Relaxed structures from a DFT study of an As dangling bond (backed by one Al, one Ga and one In) near the interface of Al2O3 on As-terminated In0.5Ga0.5As(001)

They can include metastable forms and reference structures, such as a clean host or a free molecule. Learned potentials proposed many of the starting structures, and made any amorphous part.

A reaction's end (Al58As56Ga24H6In24O82), relaxed in r2SCAN:
250
Lattice="11.849 0 0 0 11.7451 0 -0.5169 -0.4714 31.2563" pbc="T T T"
As 0.969 0.765 0.233
As 4.204 4.789 0.243
As 7.937 1.979 0.253
As 8.19 7.809 0.253
As 10.712 4.888 0.42
O 5.529 6.092 0.394
As 0.736 6.534 0.509
As 3.465 9.366 0.631
As 9.677 9.74 0.647
H 6.062 5.843 1.167
In 5.793 8.691 1.498
In 11.819 2.775 1.569
Ga 2.678 11.481 1.617
In 5.734 2.904 1.678
Ga 8.536 -0.023 1.765
Ga 9.076 6.013 1.878
In 11.748 8.64 1.899
Ga 2.654 5.74 1.965
As 4.125 1.303 3.038
As 10.089 1.401 3.106
As 7.398 4.458 3.083
As 4.197 7.241 3.226
As 7.253 10.147 3.202
As 1.433 4.119 3.317
As 1.423 10.168 3.332
As 10.19 7.332 3.547
Ga 8.699 2.844 4.572
In 5.684 11.653 4.648
Ga 2.868 2.733 4.697
In 5.73 5.739 4.705
Ga 2.81 8.663 4.716
In 11.596 11.649 4.68
In 11.742 5.653 4.8
Ga 8.664 8.776 4.778
As 1.438 1.307 6.145
As 7.335 1.375 6.08
As 4.189 4.217 6.176
As 10.026 4.242 6.162
As 1.464 7.198 6.196
As 7.309 7.241 6.173
As 4.147 10.166 6.169
As 10.053 10.202 6.215
Ga 8.684 -0.068 7.611
In 11.684 2.791 7.606
Ga 2.812 5.712 7.618
Ga 8.685 5.763 7.615
In 11.672 8.673 7.634
Ga 2.776 11.599 7.643
In 5.78 2.779 7.658
In 5.737 8.709 7.663
As 4.157 1.314 9.114
As 10.073 1.345 9.08
As 1.419 4.279 9.077
As 7.341 4.301 9.108
As 4.147 7.184 9.084
As 10.051 7.214 9.098
As 1.421 10.137 9.113
As 7.348 10.199 9.096
Ga 2.787 2.813 10.538
Ga 8.733 2.831 10.53
In 5.764 -0.125 10.619
In 11.662 -0.125 10.559
In 5.713 5.741 10.592
In 11.634 5.713 10.555
Ga 2.778 8.625 10.551
Ga 8.701 8.72 10.566
As 1.393 1.391 11.998
As 7.378 1.416 12.027
As 1.373 7.177 12.012
As 7.314 7.237 12.016
As 4.188 10.054 12
As 4.13 4.246 12.066
As 10.085 4.217 12.057
As 10.086 10.171 12.052
Ga 2.797 -0.152 13.306
Ga 8.666 5.721 13.41
Ga 8.769 -0.012 13.487
Ga 2.679 5.678 13.489
In -0.18 8.66 13.516
In -0.159 2.796 13.609
In 5.802 2.848 13.564
In 5.758 8.645 13.607
As 4.144 1.25 14.789
As 1.435 10.256 14.824
As 4.012 7.119 14.941
As 9.977 7.147 14.879
As 7.422 10.279 14.894
As 10.134 1.345 15.149
As 1.395 4.255 15.146
As 7.326 4.428 15.059
Ga 8.791 8.788 16.319
Ga 2.855 8.863 16.28
In 5.629 -0.199 16.369
Ga 2.788 2.526 16.408
Ga 8.704 2.935 16.465
In 11.532 5.79 16.488
In -0.084 -0.229 16.622
In 5.524 5.722 16.582
As 0.762 7.978 17.508
As 6.59 7.976 17.509
H 8.426 0.329 17.727
As 2.129 0.588 17.785
As 7.321 1.369 17.759
As 4.568 3.511 17.756
As 10.649 9.468 17.934
As 4.677 9.606 17.869
As 9.987 4.51 18.238
H 1.087 7.688 18.96
Al 3.007 3.956 19.43
O 9.604 -0.24 19.731
O 1.406 4.667 19.738
Al -0.167 3.75 19.85
O 6.879 5.895 19.814
Al 6.921 7.845 19.901
O -0.003 1.963 19.956
Al 8.634 5.709 19.965
Al 1.575 1.063 20.078
Al 7.466 1.748 20.184
O 6.942 9.617 20.181
O 4.518 0.363 20.306
O 8.775 7.484 20.392
Al 10.402 1.052 20.489
O 9.135 2.336 20.512
O 3.821 5.167 20.55
Al 8.331 10.672 20.509
Al 5.623 10.825 20.604
Al 4.502 1.976 20.75
O 2.743 2.507 20.652
O 6.103 2.804 20.698
O 7.125 0.17 20.939
Al 5.476 5.748 20.867
Al 2.131 5.846 21.028
O 5.457 7.516 21.077
O 1.145 -0.114 21.277
O 2.637 7.523 21.395
O 11.144 3.872 21.575
O 8.74 4.96 21.596
O 0.387 6.396 21.582
Al 9.849 8.246 21.649
O -0.302 8.898 21.831
O 9.131 9.872 21.87
Al 9.337 3.325 22.006
Al 4.147 8.32 21.999
O 4.734 10.038 21.998
O 10.5 0.736 22.267
O 6.24 5.133 22.398
Al 1.083 7.857 22.375
Al 0.657 10.405 22.361
O 4.418 2.659 22.488
Al 6.182 3.333 22.454
O 1.986 4.766 22.487
O 7.797 2.551 22.638
Al 0.185 4.994 22.612
Al 2.712 3.197 22.72
Al 7.925 5.902 22.914
O 9.293 7.163 22.978
O 1.938 9.399 23.022
Al 9.74 10.852 23.208
Al 11.414 1.841 23.325
O 1.24 2.419 23.29
Al 4.797 10.975 23.563
O 5.893 0.742 23.739
O 10.104 2.998 23.661
O 4.109 7.714 23.705
O 11.415 10.727 23.809
O 8.476 0.024 24.003
Al 7.472 1.481 24.01
O 3.535 0.512 24.102
O 1.238 7.295 24.073
O 7.098 7.063 24.217
O 6.119 3.147 24.304
O 11.443 5.172 24.297
Al 4.637 1.938 24.423
O 8.314 4.852 24.376
O 6.138 9.999 24.351
Al 2.587 8.561 24.549
O 9.064 9.437 24.517
O 3.223 3.292 24.598
Al 8.82 7.714 24.616
Al 5.401 7.179 24.773
O 3.771 9.963 24.833
Al 9.962 4.293 24.885
Al 7.718 10.442 24.943
O -0.032 1.393 25.002
Al 6.685 4.617 25.107
Al 1.525 2.386 25.192
O 5.123 5.473 25.255
Al 0.823 6.073 25.302
Al -0.128 -0.295 25.389
Al 3.023 -0.304 25.655
O 7.891 1.653 25.808
Al 3.604 4.609 25.785
O 2.484 5.896 25.918
O 9.584 6.955 25.947
O 1.359 10.734 25.928
Al 5.324 9.837 25.974
O 0.969 3.684 26.214
O 2.457 1.296 26.265
O 4.942 1.966 26.253
O 5.336 8.08 26.309
O 2.245 8.433 26.308
O 9.865 3.44 26.426
O 10.319 0.023 26.47
Al 9.527 1.65 26.587
O 7.114 10.243 26.578
Al 6.555 2.32 26.773
O 6.823 4.082 26.754
O 0.31 6.698 26.884
O 4.419 11.1 26.861
Al 10.602 7.531 27.235
O 11.155 9.234 27.251
Al 1.146 9.545 27.332
O 3.481 3.843 27.421
Al 3.498 2.025 27.519
Al 2.148 6.974 27.457
Al 1.107 3.65 27.954
Al 5.213 7.603 28.046
Al 10.627 10.803 27.977
O 3.835 6.514 28.229
Al 7.697 9.999 28.24
Al 9.699 3.699 28.268
O 8.421 8.447 28.345
O 9.375 1.922 28.356
O 6.898 2.019 28.445
Al 6.755 4.831 28.357
O 6.592 6.568 28.444
O 0.463 11.118 28.371
O 1.853 2.123 28.602
O 1.775 8.429 28.649
Al 4.75 11.195 28.628
O 11.356 4.087 28.671
O 8.481 4.909 28.722
O 1.685 5.274 28.697
O 9.051 11.1 28.706
O 10.366 6.746 28.833
O 4.703 9.145 28.774
O 4.446 1.316 28.884
Al 3.614 4.878 28.947
O 6.548 11.156 28.988
Al 8.461 6.85 29.091
Al 7.999 0.786 29.199
O 5.378 4.064 29.159
O 2.971 11.021 29.162
Al 1.556 0.45 29.336
Al -0.084 5.705 29.369
Al 3.057 9.261 29.576
Al 5.645 2.334 29.698
H 9.585 9.507 30.481
H 7.489 4.185 30.998
H 6.903 4.652 30.984

A reaction's end (Al58As56Ga24H6In24O82), relaxed in HSE06:
250
Lattice="11.849 0 0 0 11.7451 0 -0.5169 -0.4714 31.2563" pbc="T T T"
As 7.978 1.972 0.318
As 8.16 7.635 0.29
As 1.947 1.522 0.391
As 4.213 3.884 0.447
As 10.654 4.65 0.366
As 0.717 6.269 0.491
As 3.593 9.371 0.562
H 5.347 4.968 0.656
As 9.653 9.562 0.686
In 11.761 2.607 1.616
In 5.869 8.632 1.58
Ga 2.762 11.4 1.679
Ga 8.542 11.637 1.749
Ga 2.684 5.324 1.923
Ga 9.048 5.767 1.862
In 11.743 8.385 1.889
In 5.857 2.574 1.999
As 4.232 6.987 3.079
As 10.14 1.194 3.158
As 7.486 4.244 3.199
As 4.213 1.012 3.283
As 1.429 9.989 3.25
As 7.321 10.043 3.261
As 1.387 3.913 3.4
As 10.182 7.109 3.532
Ga 8.799 2.703 4.648
Ga 2.869 8.475 4.612
In 5.775 5.591 4.682
In 11.668 11.45 4.705
Ga 2.899 2.55 4.755
Ga 8.715 8.603 4.79
In 5.778 11.426 4.848
In -0.078 5.522 4.852
As 1.458 1.134 6.193
As 7.417 1.241 6.156
As 4.224 4.096 6.179
As 10.099 4.099 6.24
As 1.515 7.085 6.182
As 7.326 7.094 6.185
As 4.156 9.925 6.208
As 10.097 10.041 6.235
Ga 2.85 5.591 7.623
Ga 8.714 5.631 7.64
In -0.111 2.638 7.664
In 5.816 2.664 7.672
In -0.123 8.538 7.653
In 5.772 8.534 7.712
Ga 2.811 11.427 7.667
Ga 8.746 11.533 7.66
As 4.191 1.188 9.115
As 10.115 1.217 9.13
As 1.455 4.167 9.096
As 7.359 4.186 9.137
As 4.168 7.045 9.128
As 10.086 7.096 9.112
As 7.369 10.069 9.116
As 1.441 10.007 9.155
Ga 2.826 2.702 10.551
Ga 8.759 2.721 10.553
In 5.74 5.622 10.629
In 11.667 5.602 10.57
Ga 2.808 8.51 10.588
Ga 8.732 8.611 10.584
In -0.147 11.506 10.602
In 5.797 11.513 10.63
As 1.416 1.305 12.02
As 7.388 1.323 12.046
As 1.385 7.075 12.04
As 7.326 7.148 12.033
As 4.214 9.967 12.022
As 4.151 4.143 12.094
As 10.107 4.125 12.074
As 10.103 10.078 12.076
Ga 2.826 11.517 13.327
Ga 8.685 5.64 13.42
Ga 8.789 -0.088 13.505
Ga 2.699 5.587 13.515
In -0.159 8.58 13.53
In -0.138 2.717 13.626
In 5.825 2.762 13.586
In 5.78 8.567 13.627
As 4.155 1.193 14.816
As 1.436 10.195 14.831
As 9.987 7.086 14.882
As 7.424 10.219 14.909
As 4.026 7.052 14.958
As 7.326 4.37 15.068
As 10.144 1.288 15.169
As 1.394 4.188 15.171
Ga 8.802 8.733 16.318
Ga 2.86 8.812 16.279
In 5.643 -0.246 16.381
Ga 2.785 2.466 16.434
Ga 8.712 2.898 16.479
In 11.537 5.75 16.494
In 5.538 5.674 16.603
In -0.07 11.469 16.628
As 0.752 7.943 17.504
As 6.579 7.954 17.5
H 8.428 0.308 17.759
As 2.135 0.526 17.807
As 7.318 1.342 17.769
As 4.561 3.474 17.786
As 10.652 9.429 17.923
As 4.67 9.567 17.857
As 9.96 4.529 18.245
H 1.071 7.649 18.955
Al 2.991 4.007 19.428
O 9.616 -0.196 19.729
O 1.391 4.718 19.722
Al -0.18 3.797 19.848
O 6.87 5.953 19.826
O -0.014 2.014 19.934
Al 6.907 7.905 19.895
Al 8.621 5.771 19.975
Al 1.557 1.106 20.072
Al 7.462 1.791 20.188
O 6.938 9.684 20.154
O 4.547 0.432 20.279
O 8.756 7.548 20.399
Al 10.398 1.103 20.487
O 9.125 2.384 20.513
O 3.806 5.236 20.525
Al 8.333 10.73 20.499
O 2.728 2.554 20.634
Al 5.636 10.896 20.609
Al 4.505 2.052 20.701
O 6.115 2.862 20.685
Al 5.461 5.816 20.864
O 7.135 0.22 20.955
Al 2.113 5.912 21.003
O 5.436 7.584 21.059
O 1.103 -0.045 21.282
O 2.613 7.594 21.36
O 0.369 6.456 21.547
O 11.137 3.914 21.573
O 8.74 5.024 21.604
Al 9.822 8.321 21.653
O -0.333 8.967 21.818
O 9.114 9.949 21.877
Al 9.318 3.38 22.002
Al 4.12 8.4 21.961
O 4.722 10.114 21.981
O 10.489 0.803 22.266
Al 1.057 7.926 22.331
O 4.412 2.744 22.446
Al 6.173 3.397 22.437
O 6.232 5.199 22.386
Al 0.609 10.475 22.359
O 1.971 4.838 22.459
O 7.784 2.619 22.644
Al 0.17 5.061 22.589
Al 2.71 3.273 22.69
Al 7.918 5.968 22.916
O 9.287 7.236 22.98
O 1.909 9.472 22.981
Al 9.708 10.937 23.222
Al 11.407 1.924 23.298
O 1.23 2.515 23.263
Al 4.772 11.067 23.541
O 5.87 0.83 23.734
O 10.083 3.06 23.654
O 4.083 7.799 23.664
O 11.388 10.8 23.826
O 8.466 0.135 24.036
Al 7.433 1.582 24.041
O 1.192 7.373 24.024
O 3.519 0.601 24.069
O 7.087 7.153 24.168
O 6.11 3.217 24.289
O 11.399 5.244 24.268
O 6.117 10.111 24.33
Al 4.619 2.024 24.419
O 8.294 4.933 24.394
Al 2.558 8.64 24.49
O 9.024 9.535 24.495
O 3.222 3.389 24.56
Al 8.792 7.812 24.598
Al 5.391 7.258 24.708
O 3.733 10.053 24.798
Al 9.939 4.338 24.878
Al 7.689 10.543 24.939
O -0.029 1.483 24.967
Al 1.514 2.49 25.15
Al 6.66 4.677 25.108
O 5.113 5.559 25.208
Al 0.777 6.15 25.251
Al -0.153 -0.183 25.393
Al 3 -0.204 25.625
Al 3.58 4.721 25.743
O 2.443 5.999 25.813
O 7.822 1.723 25.867
Al 5.303 9.932 25.936
O 9.544 7.108 25.962
O 1.325 10.886 25.996
O 2.459 1.411 26.204
O 4.922 2.072 26.247
O 0.963 3.798 26.164
O 5.354 8.181 26.219
O 2.162 8.567 26.231
O 9.826 3.512 26.434
O 10.321 0.15 26.502
Al 9.461 1.739 26.622
O 7.094 10.316 26.569
O 6.774 4.167 26.764
O 4.41 11.209 26.8
Al 6.504 2.409 26.854
O 0.297 6.786 26.851
Al 10.602 7.629 27.226
Al 2.143 7.116 27.319
O 11.134 9.341 27.28
Al 1.118 9.661 27.343
O 3.465 3.972 27.387
Al 3.459 2.153 27.475
Al 1.11 3.751 27.904
O 3.822 6.648 27.928
Al 5.226 7.7 27.935
Al 10.588 10.912 28.004
Al 7.657 10.113 28.243
Al 9.665 3.787 28.305
O 9.285 2.026 28.375
Al 6.708 4.903 28.367
O 6.567 6.647 28.39
O 8.343 8.556 28.436
O 1.807 2.202 28.51
O 0.399 11.203 28.494
Al 4.731 -0.402 28.555
O 6.798 2.224 28.568
O 11.346 4.187 28.611
O 1.807 8.519 28.599
O 1.701 5.354 28.679
O 4.735 9.232 28.684
O 9.008 11.209 28.72
O 4.392 1.422 28.828
O 8.432 4.992 28.757
O 10.351 6.83 28.816
O 6.51 -0.436 28.935
Al 3.607 5.133 28.854
Al 8.411 6.923 29.075
O 2.968 11.088 29.078
Al 7.905 0.906 29.232
O 5.285 4.267 29.209
Al 1.582 0.545 29.307
Al -0.073 5.785 29.315
Al 3.113 9.351 29.5
Al 5.436 2.508 29.789
O 3.806 6.137 30.438
H 9.518 9.325 30.502
H 3.207 6.823 30.819
H 4.188 5.616 31.18

A reaction's end (Al58As56Ga24H6In24O82), relaxed in HSE06:
250
Lattice="11.849 0 0 0 11.7451 0 -0.5169 -0.4714 31.2563" pbc="T T T"
As 0.957 0.761 0.232
As 7.941 1.995 0.25
As 4.218 4.791 0.239
As 8.18 7.811 0.265
As 10.713 4.885 0.415
O 5.531 6.081 0.399
As 0.722 6.532 0.505
As 3.454 9.355 0.636
As 9.665 9.732 0.656
H 6.067 5.838 1.168
In 5.789 8.709 1.502
In 11.82 2.777 1.565
Ga 2.675 11.484 1.61
In 5.727 2.902 1.676
Ga 8.535 -0.018 1.763
Ga 2.652 5.746 1.949
Ga 9.069 6.005 1.874
In 11.741 8.638 1.893
As 4.124 1.304 3.035
As 10.092 1.405 3.102
As 7.39 4.45 3.079
As 4.2 7.244 3.214
As 7.247 10.156 3.199
As 1.427 4.128 3.307
As 1.416 10.167 3.321
As 10.189 7.329 3.539
Ga 8.697 2.844 4.572
In 5.679 11.656 4.648
Ga 2.861 2.738 4.692
In 5.726 5.742 4.695
Ga 2.806 8.663 4.708
In 11.595 11.648 4.673
In 11.739 5.656 4.794
Ga 8.66 8.776 4.773
As 1.428 1.31 6.14
As 7.327 1.378 6.08
As 4.189 4.223 6.169
As 10.028 4.245 6.159
As 1.456 7.201 6.192
As 7.3 7.241 6.168
As 4.145 10.168 6.164
As 10.054 10.204 6.208
Ga 8.68 -0.067 7.609
In 11.68 2.793 7.604
Ga 2.807 5.715 7.616
Ga 8.682 5.766 7.613
In 11.668 8.676 7.63
Ga 2.771 11.603 7.641
In 5.774 2.785 7.653
In 5.732 8.71 7.657
As 4.157 1.32 9.111
As 10.073 1.348 9.079
As 1.41 4.281 9.076
As 7.332 4.304 9.106
As 4.146 7.189 9.082
As 10.052 7.218 9.096
As 1.411 10.141 9.112
As 7.339 10.199 9.094
Ga 2.783 2.818 10.54
Ga 8.727 2.833 10.53
In 5.761 -0.121 10.614
In 11.657 -0.122 10.56
In 5.708 5.745 10.59
In 11.632 5.719 10.553
Ga 2.774 8.631 10.551
Ga 8.697 8.723 10.566
As 1.384 1.395 11.999
As 7.368 1.417 12.029
As 1.365 7.181 12.014
As 7.304 7.241 12.016
As 4.189 10.062 11.999
As 10.084 4.223 12.055
As 4.131 4.253 12.068
As 10.084 10.175 12.055
Ga 2.796 -0.144 13.307
Ga 8.659 5.723 13.41
Ga 8.763 -0.009 13.491
Ga 2.676 5.684 13.493
In -0.184 8.665 13.518
In -0.166 2.803 13.608
In 5.797 2.85 13.564
In 5.752 8.652 13.605
As 4.14 1.26 14.797
As 1.431 10.26 14.823
As 4.013 7.131 14.946
As 9.974 7.152 14.879
As 7.406 10.283 14.899
As 1.382 4.264 15.147
As 7.315 4.431 15.061
As 10.132 1.353 15.15
Ga 8.785 8.794 16.314
Ga 2.85 8.873 16.287
In 5.622 -0.188 16.374
Ga 2.778 2.541 16.412
Ga 8.702 2.944 16.472
In 11.524 5.8 16.49
In -0.08 -0.218 16.61
In 5.516 5.728 16.581
As 0.742 7.994 17.496
As 6.577 7.983 17.51
H 8.428 0.334 17.727
As 2.133 0.585 17.783
As 7.32 1.371 17.761
As 4.572 3.514 17.756
As 10.646 9.487 17.915
As 4.684 9.611 17.868
As 9.992 4.513 18.243
H 1.064 7.703 18.948
Al 3.012 3.95 19.442
O 9.593 -0.232 19.738
O 1.412 4.66 19.75
O 6.881 5.902 19.824
Al -0.163 3.746 19.86
Al 6.917 7.846 19.905
O -0.006 1.959 19.961
Al 8.635 5.715 19.974
Al 1.568 1.052 20.08
Al 7.465 1.743 20.189
O 6.94 9.616 20.19
O 4.514 0.354 20.316
O 8.775 7.488 20.396
Al 10.398 1.053 20.497
O 9.131 2.338 20.518
Al 8.327 10.675 20.512
O 3.826 5.164 20.558
Al 5.62 10.82 20.61
O 2.748 2.499 20.661
O 6.098 2.793 20.707
Al 4.503 1.963 20.763
O 7.117 0.167 20.939
Al 5.478 5.749 20.873
Al 2.136 5.839 21.04
O 5.454 7.513 21.085
O 1.125 -0.125 21.275
O 2.638 7.518 21.402
O 11.148 3.867 21.583
O 8.743 4.96 21.601
O 0.398 6.383 21.593
Al 9.834 8.25 21.659
O -0.313 8.882 21.84
O 9.132 9.88 21.872
Al 9.337 3.324 22.011
Al 4.144 8.318 22.006
O 4.733 10.036 22.008
O 10.497 0.74 22.274
O 6.244 5.126 22.4
Al 1.083 7.849 22.378
Al 0.639 10.396 22.36
O 4.421 2.652 22.497
Al 6.183 3.326 22.458
O 1.995 4.759 22.494
O 7.797 2.549 22.644
Al 0.197 4.982 22.622
Al 2.716 3.19 22.721
Al 7.924 5.891 22.92
O 9.265 7.169 22.982
O 1.925 9.395 23.021
Al 9.729 10.853 23.218
Al 11.418 1.843 23.32
O 1.242 2.424 23.289
Al 4.792 10.974 23.573
O 10.108 2.998 23.661
O 4.104 7.718 23.711
O 5.892 0.742 23.752
O 11.403 10.724 23.813
O 8.467 0.024 24.014
Al 7.467 1.484 24.018
O 3.539 0.509 24.109
O 1.237 7.294 24.075
O 7.085 7.036 24.241
O 6.122 3.147 24.309
O -0.402 5.169 24.306
Al 4.637 1.936 24.43
O 8.319 4.848 24.379
O 6.125 9.999 24.361
Al 2.578 8.564 24.547
O 9.04 9.435 24.512
O 3.222 3.288 24.599
Al 8.802 7.713 24.622
Al 5.386 7.173 24.783
O 3.762 9.963 24.838
Al 9.966 4.285 24.885
Al 7.703 10.444 24.946
O -0.017 1.388 24.989
Al 6.679 4.63 25.099
Al 1.532 2.382 25.19
O 5.105 5.467 25.254
Al 0.818 6.085 25.308
Al -0.126 -0.29 25.388
Al 3.022 -0.304 25.66
O 7.889 1.658 25.812
Al 3.588 4.604 25.789
O 2.474 5.896 25.926
O 9.584 6.977 25.95
O 1.356 10.736 25.931
Al 5.315 9.833 25.981
O 0.979 3.673 26.218
O 2.461 1.294 26.267
O 4.939 1.974 26.257
O 5.325 8.077 26.314
O 2.229 8.432 26.303
O 9.865 3.438 26.428
O 10.331 0.042 26.476
Al 9.518 1.656 26.597
O 7.106 10.235 26.581
O 6.818 4.098 26.747
Al 6.551 2.337 26.764
O 0.306 6.703 26.893
O 4.415 11.099 26.863
Al 10.597 7.541 27.24
O 11.151 9.243 27.258
Al 1.14 9.547 27.332
O 3.474 3.843 27.426
Al 3.495 2.026 27.521
Al 2.146 6.981 27.456
Al 1.114 3.649 27.954
Al 10.631 10.815 27.978
Al 5.205 7.604 28.052
O 3.828 6.517 28.233
Al 7.695 10.004 28.24
Al 9.697 3.705 28.271
O 9.37 1.931 28.36
O 6.897 2.025 28.433
Al 6.753 4.838 28.353
O 6.586 6.573 28.448
O 8.415 8.454 28.361
O 0.466 11.117 28.375
O 1.855 2.12 28.605
O 1.783 8.439 28.643
Al 4.751 11.201 28.627
O 11.357 4.088 28.663
O 8.477 4.915 28.718
O 1.683 5.269 28.704
O 9.049 11.108 28.696
O 10.359 6.749 28.831
O 4.704 9.147 28.778
O 4.448 1.319 28.883
Al 3.608 4.879 28.946
O 6.549 11.161 28.986
Al 8.454 6.856 29.096
Al 7.992 0.791 29.192
O 5.379 4.067 29.153
O 2.979 11.026 29.172
Al 1.559 0.45 29.339
Al -0.088 5.706 29.359
Al 3.059 9.267 29.578
Al 5.65 2.34 29.687
H 9.558 9.509 30.488
H 7.491 4.177 31.005
H 6.911 4.655 30.987
